Relaxed structures from a DFT study of interstitial H in InP (F-43m)

They can include metastable forms and reference structures, such as a clean host or a free molecule. Learned potentials proposed many of the starting structures, and made any amorphous part.

A periodic cell (HIn108P108, net moment 1 μB), relaxed in HSE06:
217
Lattice="0 0 17.7201 0 17.7203 0 -17.7203 0 0" pbc="T T T"
In -14.737 2.983 -0.001
In -8.864 2.955 -0.001
In -2.951 2.957 0.002
In -14.766 8.857 -0.001
In -8.86 8.861 -0.001
In -5.909 11.811 0.002
In -14.764 14.769 0.002
In -2.921 14.796 0.032
P -16.208 1.511 1.462
P -10.339 1.477 1.476
P -4.459 1.49 1.462
P -13.272 4.449 1.481
P -7.39 4.436 1.474
P -1.476 4.431 1.477
P -16.244 7.382 1.476
P -10.333 7.388 1.477
P -4.432 7.382 1.476
P -13.285 10.33 1.475
P -7.388 10.333 1.478
P -1.478 10.332 1.475
P -16.231 13.263 1.463
P -10.338 13.289 1.476
P -4.435 13.286 1.477
P -13.289 16.244 1.477
P -7.388 16.242 1.475
P -1.159 16.563 1.794
H -0.323 17.407 2.63
In -2.968 11.801 2.945
In -5.92 14.752 2.945
In -8.863 -0.001 2.953
In -3.046 0.072 3.025
In -0.002 2.949 2.951
In -11.813 2.954 2.955
In -5.921 2.966 2.957
In -14.767 5.908 2.955
In -8.864 5.909 2.955
In -2.956 5.906 2.955
In -11.812 8.857 2.955
In -5.911 8.857 2.953
In -0.001 8.858 2.952
In -14.756 11.801 2.957
In -8.864 11.809 2.953
In -17.649 14.677 3.024
In -11.814 14.764 2.954
In -14.771 17.717 2.952
P -13.292 1.476 4.429
P -7.388 1.478 4.431
P -16.245 4.428 4.429
P -10.337 4.43 4.432
P -4.434 4.433 4.434
P -13.29 7.383 4.432
P -7.386 7.383 4.432
P -1.477 7.382 4.43
P -16.243 10.333 4.431
P -10.337 10.334 4.432
P -4.434 10.329 4.433
P -13.286 13.286 4.434
P -7.391 13.286 4.433
P -1.491 13.263 4.442
P -10.338 16.243 4.43
P -4.459 16.229 4.443
P -1.491 1.511 4.465
P -16.207 16.227 4.466
In -11.813 0.002 5.907
In -5.92 0.003 5.918
In -14.767 2.953 5.906
In -8.861 2.956 5.91
In -2.955 2.983 5.936
In -17.718 5.908 5.906
In -11.814 5.907 5.908
In -5.91 5.91 5.909
In -14.764 8.859 5.909
In -8.86 8.86 5.908
In -2.954 8.857 5.908
In -17.717 11.801 5.918
In -11.81 11.81 5.909
In -5.909 11.812 5.906
In -14.737 14.764 5.937
In -8.864 14.766 5.908
In -2.951 14.769 5.91
In -0.002 17.717 5.902
P -16.245 1.476 7.382
P -10.337 1.479 7.384
P -4.434 1.481 7.387
P -13.291 4.43 7.383
P -7.384 4.432 7.385
P -1.472 4.449 7.402
P -16.242 7.383 7.383
P -10.337 7.383 7.384
P -4.432 7.384 7.386
P -13.289 10.336 7.385
P -7.384 10.336 7.384
P -1.479 10.33 7.389
P -16.24 13.286 7.387
P -10.336 13.288 7.386
P -4.431 13.29 7.381
P -13.271 16.248 7.402
P -7.39 16.241 7.389
P -1.476 16.244 7.384
In -14.767 0.002 8.861
In -8.863 0.002 8.862
In -2.956 0.001 8.86
In -17.718 2.954 8.861
In -11.814 2.955 8.86
In -5.91 2.955 8.863
In -14.766 5.907 8.86
In -8.861 5.908 8.861
In -2.956 5.917 8.87
In -17.718 8.857 8.862
In -11.813 8.86 8.861
In -5.908 8.861 8.861
In -14.765 11.81 8.864
In -8.859 11.812 8.861
In -2.955 11.813 8.86
In -11.804 14.764 8.87
In -5.907 14.765 8.861
In 0.001 14.764 8.86
P -13.29 1.479 10.337
P -7.386 1.478 10.337
P -1.477 1.477 10.335
P -16.242 4.43 10.336
P -10.337 4.431 10.336
P -4.432 4.432 10.338
P -13.289 7.383 10.336
P -7.384 7.384 10.337
P -1.476 7.388 10.34
P -16.242 10.334 10.336
P -10.336 10.336 10.337
P -4.431 10.337 10.337
P -13.288 13.288 10.337
P -7.383 13.289 10.338
P -1.477 13.289 10.335
P -16.243 16.243 10.335
P -10.333 16.244 10.341
P -4.432 16.243 10.336
In -11.811 0.002 11.81
In -5.911 -0.001 11.811
In -0.001 -0.001 11.811
In -14.764 2.956 11.812
In -8.86 2.955 11.813
In -2.954 2.955 11.81
In -17.718 5.909 11.81
In -11.812 5.908 11.813
In -5.908 5.908 11.814
In -14.765 8.86 11.813
In -8.859 8.861 11.814
In -2.954 8.861 11.814
In -11.812 11.812 11.815
In -5.906 11.814 11.815
In 0 11.809 11.81
In -14.766 14.766 11.81
In -8.859 14.766 11.814
In -2.956 14.764 11.811
P -16.243 1.478 13.286
P -10.337 1.478 13.287
P -4.434 1.479 13.283
P -13.289 4.432 13.29
P -7.384 4.431 13.29
P -1.479 4.436 13.283
P -16.242 7.383 13.287
P -10.336 7.384 13.29
P -4.431 7.384 13.29
P -13.289 10.336 13.289
P -7.383 10.337 13.29
P -1.476 10.333 13.286
P -16.241 13.286 13.282
P -10.336 13.289 13.29
P -4.43 13.29 13.291
P -13.284 16.241 13.283
P -7.387 16.244 13.286
P -1.478 16.242 13.285
In -14.755 0.003 14.753
In -8.863 -0.001 14.762
In -17.717 2.966 14.753
In -11.81 2.955 14.764
In -5.908 2.953 14.765
In -14.765 5.91 14.764
In -8.859 5.908 14.765
In -2.955 5.908 14.766
In -11.812 8.861 14.765
In -5.906 8.862 14.767
In 0 8.857 14.762
In -14.768 11.812 14.765
In -8.859 11.814 14.767
In -2.951 11.811 14.764
In -11.813 14.765 14.766
In -5.908 14.769 14.765
In -0.008 14.752 14.753
In -2.968 17.712 14.755
P -13.287 1.481 16.239
P -7.39 1.479 16.239
P -1.491 1.49 16.215
P -16.24 4.433 16.24
P -10.336 4.432 16.241
P -4.431 4.429 16.242
P -13.288 7.384 16.241
P -7.384 7.384 16.242
P -1.477 7.382 16.242
P -16.241 10.329 16.239
P -10.336 10.337 16.242
P -4.43 10.338 16.243
P -13.292 13.29 16.243
P -7.382 13.29 16.243
P -1.476 13.286 16.238
P -16.231 16.229 16.215
P -10.338 16.243 16.242
P -4.433 16.243 16.241
In -17.649 0.072 17.627
In -11.814 0.001 17.717
In -11.804 5.917 17.717
In -5.908 5.908 17.718
In 0.001 5.906 17.717
In -2.956 8.858 17.718
In -11.813 11.813 17.718
In -0.008 11.801 17.705
In -8.862 14.764 17.718
In -5.919 17.712 17.705

A periodic cell (HIn108P108, charge +1), relaxed in HSE06:
217
Lattice="0 0 17.7201 0 17.7203 0 -17.7203 0 0" pbc="T T T"
In -5.918 -0.001 0.001
In -8.858 2.957 -0.001
In -2.959 2.983 0.024
In -5.909 5.91 0
In -14.763 8.862 -0.001
In -2.956 8.86 -0.001
In -11.811 11.811 0
In -0.001 11.803 0.002
In -14.738 14.762 0.025
In -8.86 14.764 -0.001
H -0.877 16.835 0.885
P -16.186 1.533 1.503
P -10.332 1.479 1.477
P -4.436 1.481 1.473
P -7.385 4.433 1.475
P -13.263 4.457 1.49
P -1.475 4.453 1.475
P -16.241 7.388 1.477
P -10.333 7.387 1.48
P -4.433 7.386 1.476
P -13.287 10.335 1.476
P -7.396 10.324 1.483
P -1.478 10.334 1.478
P -16.238 13.283 1.474
P -10.334 13.287 1.476
P -4.469 13.251 1.495
P -13.267 16.245 1.476
P -7.386 16.242 1.478
P -1.7 16.018 1.702
In -8.86 0.001 2.956
In -3.043 0.044 3.043
In -11.805 2.951 2.958
In -5.916 2.963 2.958
In -0.024 2.983 2.958
In -14.769 5.916 2.958
In -8.861 5.907 2.956
In -2.962 5.92 2.962
In -11.813 8.859 2.956
In -5.913 8.854 2.957
In 0.001 8.86 2.956
In -14.757 11.804 2.958
In -8.866 11.807 2.957
In -2.961 11.791 2.961
In -17.676 14.676 3.045
In -11.8 14.758 2.962
In -5.929 14.759 2.961
In -14.738 17.695 2.959
P -13.291 1.477 4.43
P -7.384 1.477 4.432
P -1.473 1.481 4.436
P -16.243 4.43 4.43
P -10.336 4.43 4.432
P -4.431 4.431 4.43
P -13.29 7.384 4.433
P -7.386 7.38 4.433
P -1.476 7.386 4.433
P -16.243 10.335 4.432
P -10.34 10.334 4.434
P -4.438 10.326 4.438
P -13.289 13.289 4.431
P -7.394 13.282 4.438
P -16.238 16.246 4.437
P -10.334 16.244 4.433
P -1.494 13.249 4.471
P -4.469 16.226 4.47
In -11.81 0 5.909
In -5.933 0.003 5.933
In -14.767 2.953 5.909
In -8.861 2.955 5.909
In -2.958 2.963 5.915
In -11.813 5.907 5.908
In -5.91 5.906 5.91
In 0 5.91 5.909
In -14.765 8.859 5.909
In -8.862 8.858 5.91
In -2.957 8.854 5.913
In -17.717 11.787 5.934
In -11.814 11.81 5.911
In -5.912 11.808 5.912
In -14.757 14.762 5.916
In -8.866 14.763 5.913
In -2.961 14.759 5.929
In -0.001 17.719 5.917
P -16.244 1.477 7.384
P -10.337 1.478 7.383
P -4.432 1.477 7.384
P -13.29 4.43 7.38
P -7.385 4.429 7.384
P -1.475 4.433 7.384
P -16.242 7.384 7.383
P -10.338 7.382 7.385
P -4.434 7.38 7.386
P -13.291 10.335 7.385
P -7.387 10.333 7.387
P -1.483 10.323 7.397
P -16.243 13.288 7.385
P -10.34 13.287 7.387
P -4.438 13.282 7.394
P -13.287 16.244 7.385
P -7.396 16.238 7.397
P -1.478 16.242 7.386
In -14.763 0.001 8.858
In -8.865 0.002 8.864
In -2.956 0.001 8.86
In -11.811 2.957 8.857
In -5.909 2.956 8.86
In 0.001 2.957 8.858
In -14.763 5.909 8.857
In -8.86 5.908 8.86
In -2.956 5.907 8.861
In -17.717 8.856 8.865
In -11.813 8.86 8.86
In -5.909 8.858 8.862
In -14.765 11.811 8.861
In -8.862 11.811 8.862
In -2.957 11.807 8.866
In -11.813 14.764 8.861
In -5.913 14.763 8.866
In 0.001 14.764 8.86
P -13.287 1.479 10.332
P -7.383 1.478 10.336
P -1.477 1.479 10.332
P -16.242 4.433 10.332
P -10.336 4.431 10.336
P -4.433 4.431 10.335
P -13.29 7.384 10.336
P -7.385 7.382 10.338
P -1.481 7.387 10.333
P -16.242 10.337 10.337
P -10.338 10.336 10.338
P -4.434 10.334 10.34
P -13.29 13.288 10.336
P -7.386 13.287 10.34
P -1.476 13.288 10.334
P -16.241 16.244 10.332
P -10.333 16.24 10.334
P -4.433 16.245 10.334
In -17.713 0.008 11.798
In -11.798 0.007 11.798
In -5.909 0 11.81
In -14.757 2.963 11.802
In -8.857 2.957 11.811
In -2.958 2.952 11.804
In -17.713 5.923 11.797
In -11.81 5.911 11.809
In -5.908 5.908 11.812
In -14.763 8.864 11.811
In -8.86 8.86 11.813
In -2.956 8.859 11.813
In -11.813 11.813 11.813
In -5.91 11.81 11.814
In 0 11.811 11.81
In -14.769 14.762 11.805
In -8.861 14.765 11.813
In -2.962 14.759 11.8
P -16.237 1.483 13.281
P -10.332 1.479 13.287
P -4.43 1.478 13.29
P -13.287 4.434 13.286
P -7.381 4.43 13.29
P -1.491 4.458 13.262
P -16.242 7.388 13.287
P -10.336 7.385 13.289
P -4.433 7.385 13.289
P -13.29 10.34 13.29
P -7.385 10.336 13.291
P -1.476 10.336 13.287
P -16.243 13.291 13.29
P -10.336 13.288 13.29
P -4.431 13.29 13.289
P -13.263 16.23 13.263
P -7.385 16.245 13.287
P -1.475 16.245 13.267
In -14.706 0.01 14.706
In -17.71 3.015 14.705
In -0.024 14.762 14.738
In -2.959 17.697 14.737
In -8.859 0.001 14.763
In -11.802 2.963 14.757
In -5.909 2.953 14.767
In -14.757 5.918 14.757
In -8.857 5.909 14.763
In -2.958 5.916 14.768
In -11.811 8.864 14.763
In -5.909 8.86 14.765
In 0.001 8.862 14.763
In -14.767 11.811 14.767
In -8.861 11.812 14.765
In -2.958 11.805 14.758
In -11.805 14.762 14.769
In -5.916 14.763 14.758
P -13.281 1.483 16.237
P -7.384 1.477 16.243
P -1.505 1.535 16.185
P -16.237 4.439 16.237
P -10.332 4.433 16.241
P -4.43 4.43 16.242
P -13.287 7.388 16.241
P -7.383 7.384 16.242
P -1.477 7.388 16.241
P -16.244 10.337 16.244
P -10.337 10.337 16.242
P -4.432 10.336 16.243
P -13.291 13.291 16.243
P -7.384 13.289 16.243
P -1.473 13.284 16.239
P -16.186 16.217 16.187
P -10.332 16.244 16.241
P -4.436 16.247 16.239
In -17.352 0.371 17.349
In -11.798 0.008 17.712
In -14.706 3.014 17.71
In -17.713 5.923 17.712
In -11.798 5.923 17.713
In -8.864 8.856 17.718
In -5.933 11.787 17.717
In -3.042 14.678 17.676

A periodic cell (HIn108P108, charge -1), relaxed in HSE06:
217
Lattice="0 0 17.7201 0 17.7203 0 -17.7203 0 0" pbc="T T T"
In -5.909 0 0
In -14.767 2.961 0.008
In -8.861 2.951 0
In -2.953 2.953 0.002
In -11.815 5.908 0.001
In -5.908 5.908 0
In 0 5.909 0
In -2.951 8.86 0
In -11.814 11.814 0.013
In -5.908 11.815 0.001
In -14.773 14.773 0.014
In -2.961 14.767 0.008
P -16.246 1.478 1.478
P -10.338 1.473 1.473
P -4.43 1.476 1.479
P -13.289 4.434 1.483
P -7.383 4.429 1.477
P -1.476 4.429 1.479
P -16.242 7.384 1.476
P -10.335 7.384 1.476
P -4.429 7.383 1.477
P -13.293 10.33 1.48
P -7.384 10.335 1.476
P -1.473 10.338 1.473
P -16.253 13.289 1.48
P -10.33 13.293 1.48
P -4.434 13.289 1.483
P -7.385 16.242 1.476
P -1.478 16.246 1.478
P -13.289 16.253 1.48
In -14.767 0.003 2.955
In -8.86 0 2.951
In -2.951 0.001 2.957
In -11.812 2.952 2.951
In -5.906 2.953 2.954
In -0.001 2.951 2.957
In -14.77 5.905 2.955
In -8.86 5.908 2.952
In -2.953 5.906 2.954
In -11.815 8.859 2.953
In -5.908 8.86 2.952
In 0 8.86 2.951
In -14.768 11.814 2.951
In -8.859 11.815 2.953
In -2.952 11.812 2.951
In -11.814 14.768 2.951
In -5.905 14.77 2.955
In -0.003 14.767 2.955
P -13.291 1.482 4.428
P -7.381 1.476 4.43
P -1.473 1.473 4.436
P -16.243 4.424 4.436
P -10.335 4.43 4.43
P -4.428 4.428 4.432
P -13.289 7.377 4.426
P -7.383 7.383 4.431
P -1.476 7.381 4.431
P -16.246 10.336 4.43
P -10.335 10.335 4.428
P -4.43 10.335 4.43
P -13.29 13.29 4.429
P -7.377 13.289 4.426
P -1.482 13.291 4.428
P -16.245 16.245 4.431
P -10.336 16.246 4.43
P -4.424 16.243 4.436
In -11.817 0.005 5.904
In -5.903 0 5.909
In -14.77 2.941 5.919
In -8.858 2.953 5.907
In -2.951 2.951 5.909
In -11.812 5.909 5.908
In -5.906 5.906 5.907
In -0.001 5.903 5.909
In -14.767 8.852 5.899
In -8.86 8.86 5.909
In -2.953 8.858 5.907
In -11.813 11.813 5.906
In -5.909 11.812 5.908
In -0.005 11.817 5.904
In -14.766 14.766 5.91
In -8.852 14.767 5.899
In -2.941 14.77 5.919
In -17.717 17.717 5.92
P -16.233 1.457 7.403
P -10.336 1.479 7.381
P -4.424 1.473 7.387
P -13.291 4.432 7.378
P -7.381 4.429 7.384
P -1.473 4.424 7.387
P -16.246 7.382 7.382
P -10.338 7.387 7.387
P -4.429 7.381 7.384
P -13.286 10.318 7.368
P -7.387 10.338 7.387
P -1.479 10.336 7.381
P -16.259 13.296 7.375
P -10.318 13.286 7.368
P -4.432 13.291 7.378
P -7.382 16.246 7.382
P -1.457 16.233 7.403
P -13.296 16.259 7.375
In -14.778 11.801 8.819
In -11.801 14.778 8.819
In -17.717 2.94 8.864
In -11.817 2.956 8.855
In -5.903 2.951 8.859
In -14.767 5.905 8.858
In -8.86 5.909 8.86
In -2.951 5.903 8.859
In -17.718 8.863 8.862
In -11.8 8.878 8.876
In -5.909 8.86 8.86
In -8.877 11.8 8.876
In -2.956 11.817 8.855
In -17.667 14.796 8.914
In -5.905 14.767 8.858
In -14.796 17.667 8.914
In -8.863 17.718 8.862
In -2.94 17.717 8.864
P -13.268 13.268 10.224
P -13.296 1.485 10.321
P -7.382 1.478 10.334
P -1.457 1.457 10.348
P -16.245 4.43 10.336
P -10.336 4.431 10.334
P -4.424 4.424 10.338
P -13.289 7.38 10.327
P -7.384 7.384 10.338
P -1.478 7.382 10.334
P -16.246 10.341 10.335
P -4.43 10.336 10.334
P -7.38 13.289 10.327
P -1.485 13.296 10.321
P -10.341 16.246 10.335
P -4.429 16.245 10.336
P -10.368 10.368 10.372
P -16.134 16.134 10.446
In -11.801 0.041 11.802
In -5.905 0.003 11.813
In -2.941 2.941 11.81
In -14.766 2.95 11.814
In -8.852 2.961 11.813
In -11.814 5.909 11.812
In -5.905 5.905 11.81
In -0.003 5.905 11.813
In -14.773 8.846 11.807
In -8.874 8.874 11.799
In -2.961 8.852 11.813
In -5.909 11.814 11.812
In -0.041 11.801 11.803
In -8.846 14.773 11.807
In -2.95 14.766 11.814
In -17.667 17.667 11.784
In -11.894 11.894 11.872
In -14.532 14.532 12.048
H -13.355 13.357 13.226
P -16.259 1.485 13.284
P -10.318 1.492 13.294
P -4.432 1.482 13.289
P -13.29 4.432 13.29
P -7.377 4.434 13.291
P -1.482 4.432 13.289
P -16.253 7.38 13.291
P -10.33 7.381 13.287
P -4.434 7.377 13.291
P -13.294 10.291 13.286
P -7.38 10.33 13.287
P -1.492 10.318 13.294
P -16.357 13.268 13.312
P -10.291 13.294 13.286
P -4.432 13.29 13.29
P -7.38 16.253 13.291
P -1.485 16.259 13.284
P -13.268 16.357 13.312
In -14.708 11.894 14.686
In -11.895 14.707 14.685
In -14.778 0.041 14.779
In -2.956 0.005 14.763
In -11.813 2.955 14.767
In -5.91 2.952 14.768
In -0.005 2.956 14.763
In -14.768 5.909 14.766
In -8.859 5.907 14.765
In -2.952 5.909 14.768
In -11.815 8.848 14.766
In -17.704 8.878 14.78
In -5.907 8.859 14.765
In -8.848 11.814 14.766
In -2.955 11.813 14.767
In -5.909 14.768 14.766
In -0.041 14.778 14.779
In -8.878 17.703 14.78
P -7.387 1.473 16.242
P -1.479 1.479 16.245
P -16.246 4.43 16.244
P -10.335 4.433 16.245
P -4.43 4.43 16.245
P -7.384 7.384 16.245
P -1.473 7.387 16.242
P -10.341 10.341 16.239
P -4.433 10.335 16.245
P -16.208 10.368 16.212
P -16.246 16.246 16.24
P -10.369 16.208 16.211
P -4.43 16.246 16.244
P -13.286 1.492 16.262
P -13.293 7.381 16.251
P -13.295 13.294 16.29
P -7.38 13.293 16.25
P -1.492 13.286 16.262
In -14.782 8.874 17.706
In -8.866 8.866 17.715
In -17.704 11.8 17.703
In -8.875 14.782 17.705
In -11.8 17.703 17.702
In 0.002 17.718 17.717

A periodic cell (HIn108P108, charge -1), relaxed in HSE06:
217
Lattice="0 0 17.7201 0 17.7203 0 -17.7203 0 0" pbc="T T T"
In -2.949 2.941 0.004
In -5.905 11.813 0.011
In -14.781 14.772 0.004
In -2.707 14.999 0.247
P -4.425 13.299 1.416
P -16.179 1.539 1.47
P -10.339 1.472 1.474
P -4.456 1.468 1.456
P -7.389 4.429 1.472
P -1.476 4.426 1.477
P -13.263 4.457 1.481
P -16.248 7.381 1.474
P -10.337 7.384 1.476
P -4.434 7.38 1.472
P -13.293 10.333 1.472
P -7.399 10.322 1.47
P -1.486 10.341 1.467
P -16.256 13.266 1.455
P -10.34 13.286 1.472
P -13.295 16.244 1.477
P -7.381 16.235 1.468
P -0.978 16.751 1.975
H -0.137 17.601 2.816
In -5.913 2.95 2.945
In -2.959 5.903 2.95
In -11.816 8.86 2.95
In -5.915 8.859 2.947
In -0.013 8.866 2.94
In -14.773 11.81 2.945
In -8.861 11.805 2.947
In -3.006 11.824 2.909
In -5.898 14.716 2.909
In -11.817 14.762 2.949
In -8.856 17.708 2.941
In -14.769 0.003 2.96
In -3.021 0.081 3.032
In -17.715 2.951 2.958
In -11.809 2.954 2.953
In -14.767 5.912 2.953
In -8.862 5.906 2.95
In -17.646 14.704 3.027
P -13.283 1.481 4.434
P -7.388 1.472 4.425
P -16.239 4.437 4.434
P -10.334 4.43 4.431
P -4.437 4.429 4.43
P -13.29 7.386 4.431
P -7.388 7.381 4.428
P -1.479 7.381 4.425
P -16.249 10.333 4.424
P -10.339 10.332 4.428
P -4.434 10.329 4.426
P -13.29 13.282 4.429
P -7.391 13.286 4.425
P -1.498 13.266 4.418
P -10.339 16.241 4.426
P -4.456 16.223 4.419
P -1.483 1.539 4.494
P -16.178 16.23 4.495
In -17.713 0.003 5.904
In -11.809 0 5.906
In -14.766 2.954 5.908
In -8.858 2.951 5.904
In -2.956 2.994 5.948
In -11.814 5.906 5.904
In -5.911 5.907 5.902
In 0 5.912 5.906
In -14.77 8.863 5.904
In -8.862 8.858 5.903
In -2.959 8.858 5.9
In -11.813 11.808 5.902
In -5.91 11.81 5.896
In -0.008 11.81 5.9
In -14.725 14.761 5.949
In -8.862 14.761 5.901
In -2.949 14.772 5.893
In -5.912 17.712 5.902
P -16.239 1.481 7.39
P -10.334 1.477 7.383
P -4.438 1.476 7.383
P -13.289 4.431 7.384
P -7.384 4.428 7.382
P -1.472 4.457 7.41
P -16.243 7.386 7.383
P -10.338 7.382 7.382
P -4.434 7.381 7.381
P -13.292 10.336 7.382
P -7.386 10.334 7.379
P -1.481 10.333 7.381
P -16.244 13.282 7.384
P -10.339 13.286 7.381
P -4.43 13.29 7.372
P -13.263 16.249 7.41
P -7.389 16.239 7.382
P -1.476 16.244 7.379
In -14.767 0 8.864
In -5.912 2.948 8.861
In -11.814 2.952 8.859
In 0 2.954 8.864
In -14.769 5.906 8.859
In -8.862 5.904 8.857
In -2.961 5.918 8.871
In -11.816 8.858 8.857
In -5.911 8.858 8.855
In -0.003 8.86 8.858
In -14.771 11.808 8.861
In -8.862 11.809 8.855
In -2.959 11.813 8.855
In -11.802 14.76 8.872
In -5.907 14.762 8.856
In -0.004 14.762 8.856
In -8.861 17.717 8.859
In -2.959 17.717 8.856
P -13.29 1.477 10.339
P -7.387 1.474 10.335
P -1.479 1.472 10.334
P -16.242 4.43 10.339
P -10.338 4.428 10.336
P -4.434 4.427 10.335
P -13.291 7.382 10.335
P -7.386 7.38 10.334
P -1.477 7.385 10.336
P -16.246 10.332 10.334
P -10.34 10.334 10.334
P -4.435 10.332 10.33
P -13.292 13.286 10.334
P -7.388 13.285 10.331
P -1.481 13.286 10.333
P -16.248 16.241 10.334
P -10.335 16.243 10.338
P -4.434 16.239 10.334
In -8.862 2.949 11.812
In -2.958 2.946 11.812
In -14.769 2.951 11.816
In -11.816 5.904 11.811
In -5.911 5.901 11.812
In -0.003 5.906 11.811
In -14.77 8.858 11.811
In -8.862 8.858 11.811
In -2.957 8.855 11.808
In -11.818 11.809 11.812
In -5.907 11.812 11.812
In -0.006 11.805 11.812
In -14.773 14.761 11.811
In -8.864 14.763 11.81
In -2.961 14.758 11.819
In -11.814 17.717 11.812
In -5.914 17.713 11.814
In -0.012 17.708 11.818
P -16.248 1.472 13.285
P -10.338 1.474 13.286
P -4.433 1.471 13.284
P -13.291 4.428 13.289
P -7.385 4.424 13.288
P -1.481 4.429 13.284
P -16.245 7.381 13.286
P -10.34 7.38 13.287
P -4.435 7.377 13.285
P -13.295 10.334 13.287
P -7.388 10.332 13.285
P -1.483 10.322 13.274
P -16.248 13.286 13.282
P -10.342 13.285 13.286
P -4.438 13.28 13.287
P -13.291 16.239 13.285
P -7.395 16.235 13.278
P -1.485 16.235 13.292
In -11.813 2.948 14.761
In -5.909 2.941 14.764
In -0.008 2.95 14.76
In -14.771 5.907 14.762
In -8.862 5.901 14.762
In -2.959 5.903 14.766
In -11.818 8.858 14.762
In -5.908 8.857 14.765
In -0.006 8.86 14.758
In -14.778 11.81 14.763
In -8.862 11.812 14.766
In -2.942 11.814 14.768
In -0.044 14.716 14.775
In -11.817 14.762 14.766
In -5.901 14.777 14.772
In -14.772 17.712 14.761
In -8.859 17.713 14.759
In -3.004 17.674 14.779
P -13.29 1.476 16.235
P -7.389 1.471 16.241
P -1.498 1.468 16.217
P -16.243 4.429 16.236
P -10.339 4.427 16.239
P -4.43 4.419 16.243
P -13.293 7.381 16.239
P -7.389 7.377 16.238
P -1.481 7.38 16.239
P -16.248 10.329 16.239
P -10.343 10.332 16.238
P -4.44 10.333 16.234
P -13.301 13.29 16.243
P -7.386 13.28 16.235
P -1.537 13.299 16.249
P -16.255 16.223 16.217
P -10.339 16.239 16.24
P -4.416 16.179 16.257
In -17.641 0.081 17.652
In -8.862 2.946 17.715
In -14.725 2.994 17.717
In -11.802 5.918 17.712
In -5.908 5.903 17.715
In -0.003 5.903 17.714
In -14.773 8.858 17.715
In -8.865 8.855 17.716
In -2.961 8.865 17.712
In -11.818 11.813 17.714
In -0.044 11.824 17.667
In -8.855 14.758 17.712
In -11.817 17.717 17.714
In -5.894 17.674 17.669
